Relaxed crystal structures

PrNiO3 (R-3c), relaxed in r2SCAN:
{"group": "R-3c", "cell": {"a": 5.454, "c": 12.91}, "sites": [["Pr", "6a", 0, 0, 0.25], ["Ni", "6b", 0, 0, 0], ["O", "18e", 0.4406, 0, 0.25]]}
